Relaxed structures from a DFT study of Tl on Ga's site at the intrinsic stacking fault on (111) in GaP (F-43m)

They can include metastable forms, forms that only their symmetry keeps from distorting, and reference structures, such as a clean host or a free molecule. Many lattices were held, and may come from another functional. Learned potentials proposed many of the starting structures, and made any amorphous part.

A periodic cell with the fault and a point defect at one site (95 Ga, 96 P and 1 Tl atoms), relaxed in r2SCAN:
192
Lattice="11.5961 -6.695 0 0 13.3901 0 0 0 25.2799" pbc="T T T"
Ga 3.888 -0.013 0.026
Ga 1.933 3.374 0.026
Ga 11.574 6.683 0.025
P 5.801 -3.347 2.355
P 9.664 -3.347 2.352
P 3.881 -0.008 2.385
P 7.732 -0.001 2.354
P 5.799 3.348 2.352
P 9.663 3.348 2.354
P 1.933 3.365 2.385
P 0.002 6.697 2.355
P 3.865 6.697 2.354
P 7.731 6.694 2.354
P 11.583 6.687 2.384
P 1.934 10.043 2.352
Ga 7.733 -4.465 3.142
Ga 11.595 -4.461 3.148
Ga 9.666 -1.115 3.141
Ga 3.869 2.234 3.148
Ga 7.731 2.231 3.141
Ga 5.797 5.58 3.141
Ga 0 8.929 3.141
Ga 3.867 8.928 3.141
Ga 1.934 12.272 3.148
Ga 5.811 -1.122 3.161
Ga 1.934 5.593 3.161
Ga 9.653 5.573 3.161
P 7.732 -4.464 5.508
P 1.934 -1.117 5.513
P 5.805 -1.119 5.522
P 9.665 -1.116 5.508
P -0.001 2.233 5.513
P 3.868 2.233 5.513
P 7.73 2.232 5.508
P 1.933 5.586 5.522
P 5.798 5.578 5.508
P 9.659 5.576 5.522
P 0.001 8.928 5.508
P 3.866 8.928 5.508
Ga 9.663 -5.579 6.3
Ga 3.867 -2.232 6.299
Ga 7.737 -2.234 6.303
Ga 1.934 1.116 6.297
Ga 5.8 1.116 6.3
Ga 9.664 1.116 6.294
Ga 0 4.464 6.299
Ga 3.866 4.465 6.299
Ga 7.727 4.461 6.302
Ga 1.934 7.817 6.302
Ga 5.799 7.811 6.294
Ga 0 11.158 6.3
P 9.663 -5.579 8.663
P 3.865 -2.232 8.663
P 7.734 -2.233 8.665
P 1.933 1.116 8.661
P 5.799 1.116 8.664
P 9.663 1.116 8.658
P 0 4.463 8.663
P 3.866 4.463 8.663
P 7.729 4.462 8.665
P 1.933 7.814 8.665
P 5.798 7.81 8.658
P 0.001 11.158 8.663
Ga 9.665 -3.348 9.458
Ga 0.001 0 9.454
Ga 3.866 0 9.455
Ga 7.732 0 9.453
Ga 1.933 3.347 9.454
Ga 5.797 3.346 9.459
Ga 9.664 3.347 9.453
Ga -0.001 6.696 9.452
Ga 3.866 6.695 9.453
Ga 7.73 6.695 9.453
Ga 1.933 10.044 9.458
Ga 5.798 10.041 9.452
P 9.663 -3.348 11.833
P 0.001 0 11.83
P 3.865 0 11.831
P 7.731 0.001 11.828
P 11.595 -0.001 11.827
P 1.933 3.346 11.83
P 5.798 3.347 11.833
P 9.665 3.346 11.828
P 3.867 6.694 11.828
P 7.73 6.696 11.828
P 1.933 10.042 11.833
P 5.797 10.041 11.827
Ga 3.866 -2.232 12.625
Ga 7.727 -2.231 12.62
Ga 1.933 1.115 12.627
Ga 5.798 1.114 12.625
Ga 9.663 1.115 12.626
Ga 0.001 4.463 12.624
Ga 3.864 4.463 12.624
Ga 7.734 4.465 12.62
Ga 1.933 7.807 12.619
Ga 5.798 7.81 12.626
Ga 9.663 7.809 12.625
Ga -0.001 11.158 12.625
P 9.665 -5.578 15
P 3.864 -2.232 15
P 7.722 -2.227 14.993
P 1.934 1.116 15.004
P 5.798 1.117 15
P 9.664 1.116 15.002
P 0 4.462 15
P 3.867 4.462 14.999
P 7.741 4.469 14.993
P 1.933 7.8 14.992
P 5.799 7.811 15.002
P 0.002 11.158 15
Ga 5.796 -3.347 15.791
Ga 9.653 -3.341 15.775
Ga 0.001 0 15.793
Ga 3.867 0 15.793
Ga 7.729 0.002 15.791
Ga 1.934 3.348 15.792
Ga 9.667 3.348 15.791
Ga 5.81 3.354 15.775
Ga 0 6.692 15.791
Ga 3.867 6.692 15.791
Ga 7.734 6.698 15.791
Ga 1.933 10.03 15.775
P 9.643 -3.336 18.132
P 5.819 3.36 18.132
P 1.932 10.02 18.133
P 0.001 0.001 18.159
P 3.866 0.001 18.159
P 7.728 0.003 18.157
P 11.595 -0.005 18.157
P 1.933 3.347 18.159
P 9.668 3.349 18.157
P 3.867 6.691 18.156
P 7.734 6.698 18.157
P 5.793 10.043 18.157
Ga 7.726 -4.461 18.945
Ga 11.572 -4.448 18.912
Ga 5.798 -1.115 18.948
Ga 9.658 -1.114 18.945
Ga 3.891 2.247 18.912
Ga 7.736 2.234 18.945
Ga 1.933 5.579 18.948
Ga 5.803 5.583 18.945
Ga 9.665 5.58 18.948
Ga 0 8.921 18.945
Ga 3.865 8.921 18.945
Ga 1.934 12.246 18.912
P 11.457 -4.383 21.258
P 5.793 -1.113 21.317
P 9.642 -1.099 21.313
P 7.757 2.241 21.313
P 11.591 2.204 21.313
P 4.005 2.313 21.258
P 1.933 5.573 21.316
P 5.82 5.597 21.313
P 9.669 5.582 21.317
P 3.869 8.899 21.313
P 7.704 8.936 21.314
P 1.933 12.113 21.259
Ga 7.724 -2.228 22.107
Ga 11.572 -2.196 22.106
Tl 1.933 1.116 22.11
Ga 5.84 1.119 22.106
Ga 9.663 1.116 22.108
Ga 11.578 4.424 22.106
Ga 3.89 4.499 22.106
Ga 7.738 4.467 22.107
Ga 1.933 7.803 22.107
Ga 5.798 7.811 22.108
Ga 9.621 7.815 22.106
Ga 3.884 11.12 22.106
P 9.664 -5.578 24.475
P 3.865 -2.232 24.476
P 7.729 -2.231 24.475
P 5.799 1.117 24.475
P 9.664 1.116 24.476
P 0 4.463 24.475
P 3.867 4.463 24.475
P 7.733 4.465 24.475
P 1.933 7.809 24.475
P 5.799 7.811 24.477
P 0.001 11.158 24.475
P 1.933 1.117 24.653
Ga 5.798 -3.348 25.267
Ga 9.662 -3.346 25.265
Ga 7.731 0.001 25.266
Ga 5.8 3.349 25.265
Ga 9.665 3.347 25.266
Ga 0 6.695 25.267
Ga 3.866 6.695 25.266
Ga 7.731 6.696 25.267
Ga 1.933 10.041 25.265

A periodic cell with the fault and a point defect at one site (95 Ga, 96 P and 1 Tl atoms), relaxed in r2SCAN:
192
Lattice="11.5961 -6.695 0 0 13.3901 0 0 0 25.2799" pbc="T T T"
P 5.796 -3.346 2.351
P 9.663 -3.348 2.352
P 3.865 0.001 2.352
P 7.731 0 2.352
P 1.933 3.347 2.352
P 5.8 3.349 2.351
P 9.664 3.347 2.352
P -0.001 6.693 2.351
P 3.865 6.695 2.352
P 7.731 6.695 2.352
P 1.932 10.042 2.352
P 0 0 2.527
Ga 7.729 -4.463 3.141
Ga 5.798 -1.115 3.142
Ga 9.662 -1.116 3.143
Ga 3.867 2.233 3.141
Ga 7.731 2.231 3.143
Ga 1.933 5.579 3.143
Ga 5.798 5.581 3.143
Ga 0 8.925 3.141
Ga 3.865 8.926 3.142
Ga 1.955 -1.129 3.181
Ga 0 2.257 3.181
Ga 9.641 5.566 3.181
P 7.731 -4.464 5.508
P 1.947 -1.124 5.54
P 5.799 -1.117 5.51
P 9.664 -1.114 5.51
P 0 2.248 5.54
P 3.865 2.232 5.508
P 7.729 2.232 5.51
P 1.932 5.581 5.51
P 5.797 5.578 5.51
P 9.649 5.57 5.54
P 0 8.926 5.508
P 3.867 8.926 5.51
Ga 9.661 -5.578 6.304
Ga 3.877 -2.238 6.315
Ga 7.733 -2.231 6.297
Ga 1.936 1.117 6.304
Ga 5.798 1.114 6.297
Ga 9.662 1.117 6.298
Ga 0 4.476 6.316
Ga 3.864 4.464 6.298
Ga 7.719 4.457 6.316
Ga 1.934 7.812 6.297
Ga 5.799 7.809 6.297
Ga 0 11.155 6.304
P 9.662 -5.578 8.668
P 3.871 -2.235 8.675
P 7.732 -2.232 8.663
P 1.934 1.117 8.668
P 5.798 1.116 8.663
P 9.663 1.117 8.663
P 0 4.47 8.676
P 3.864 4.463 8.663
P 7.725 4.46 8.676
P 1.933 7.812 8.663
P 5.799 7.81 8.663
P 0 11.157 8.668
Ga 5.803 -3.35 9.462
Ga 9.663 -3.346 9.459
Ga 0 0 9.458
Ga 3.867 0 9.459
Ga 7.731 0 9.456
Ga 1.933 3.349 9.459
Ga 5.793 3.345 9.463
Ga 9.663 3.347 9.459
Ga 0 6.701 9.463
Ga 3.866 6.695 9.456
Ga 7.73 6.695 9.459
Ga 1.934 10.042 9.459
P 5.8 -3.348 11.837
P 9.663 -3.347 11.834
P 0 0.001 11.834
P 3.866 0.002 11.834
P 7.731 0.001 11.833
P 1.933 3.348 11.834
P 5.796 3.347 11.837
P 9.664 3.348 11.835
P 0 6.698 11.837
P 3.865 6.696 11.833
P 7.73 6.697 11.834
P 1.932 10.043 11.834
Ga 9.663 -5.579 12.629
Ga 3.865 -2.231 12.625
Ga 7.731 -2.23 12.63
Ga 1.932 1.116 12.629
Ga 5.798 1.115 12.63
Ga 9.662 1.117 12.63
Ga 0 4.463 12.625
Ga 3.864 4.465 12.63
Ga 7.731 4.464 12.625
Ga 1.934 7.812 12.63
Ga 5.797 7.81 12.63
Ga 0 11.159 12.629
P 9.664 -5.577 15.005
P 3.862 -2.228 14.999
P 7.73 -2.229 15.005
P 1.932 1.118 15.005
P 5.798 1.118 15.005
P 9.663 1.117 15.005
P 0 4.462 14.999
P 3.865 4.466 15.005
P 7.733 4.467 14.999
P 1.933 7.812 15.005
P 5.797 7.813 15.005
P 0 11.161 15.005
Ga 5.794 -3.343 15.788
Ga 9.664 -3.345 15.792
Ga 0 0.002 15.796
Ga 3.865 0.002 15.793
Ga 7.731 0.002 15.796
Ga 1.932 3.35 15.793
Ga 5.802 3.352 15.788
Ga 9.663 3.35 15.793
Ga 0 6.692 15.788
Ga 3.865 6.697 15.796
Ga 7.731 6.697 15.792
Ga 1.933 10.045 15.793
P 5.789 -3.341 18.149
P 5.807 3.355 18.15
P -0.001 6.686 18.15
P 9.663 -3.347 18.156
P 0 0.001 18.161
P 3.865 0.003 18.157
P 7.73 0.002 18.161
P 1.933 3.348 18.157
P 9.664 3.349 18.157
P 3.865 6.697 18.161
P 7.731 6.698 18.156
P 1.931 10.044 18.157
Ga 7.72 -4.455 18.928
Ga 1.934 -1.115 18.948
Ga 5.796 -1.112 18.946
Ga 9.662 -1.118 18.946
Ga 0 2.234 18.947
Ga 3.876 2.24 18.929
Ga 7.733 2.234 18.947
Ga 1.933 5.578 18.947
Ga 5.8 5.583 18.946
Ga 9.663 5.58 18.947
Ga 0 8.916 18.929
Ga 3.862 8.929 18.946
P 7.71 -4.451 21.287
P 1.932 -1.115 21.316
P 5.795 -1.111 21.313
P 9.662 -1.119 21.313
P 0 2.232 21.315
P 3.885 2.244 21.288
P 7.735 2.234 21.314
P 1.933 5.576 21.314
P 5.801 5.583 21.313
P 9.664 5.58 21.315
P 0 8.904 21.288
P 3.86 8.929 21.313
Ga 9.638 -5.564 22.067
Ga 3.865 -2.23 22.105
Ga 7.726 -2.228 22.101
Ga 1.958 1.131 22.069
Ga 5.803 1.119 22.101
Ga 9.663 1.111 22.101
Ga 0 4.463 22.105
Ga 3.87 4.467 22.101
Ga 7.731 4.465 22.105
Ga 1.933 7.806 22.101
Ga 5.793 7.815 22.101
Ga 0 11.13 22.069
P 9.524 -5.498 24.413
P 2.072 1.197 24.415
P 0 10.997 24.415
P 3.86 -2.228 24.473
P 7.71 -2.214 24.469
P 5.824 1.126 24.47
P 9.659 1.089 24.47
P 0 4.458 24.473
P 3.886 4.481 24.469
P 7.735 4.467 24.473
P 1.937 7.784 24.47
P 5.773 7.821 24.469
Ga 5.791 -3.343 25.263
Ga 9.639 -3.312 25.262
Tl 0.001 0 25.265
Ga 3.909 0.004 25.262
Ga 7.731 0 25.263
Ga 9.645 3.309 25.262
Ga 1.957 3.384 25.262
Ga 5.805 3.352 25.263
Ga 0 6.687 25.264
Ga 3.866 6.696 25.263
Ga 7.688 6.699 25.262
Ga 1.951 10.004 25.262
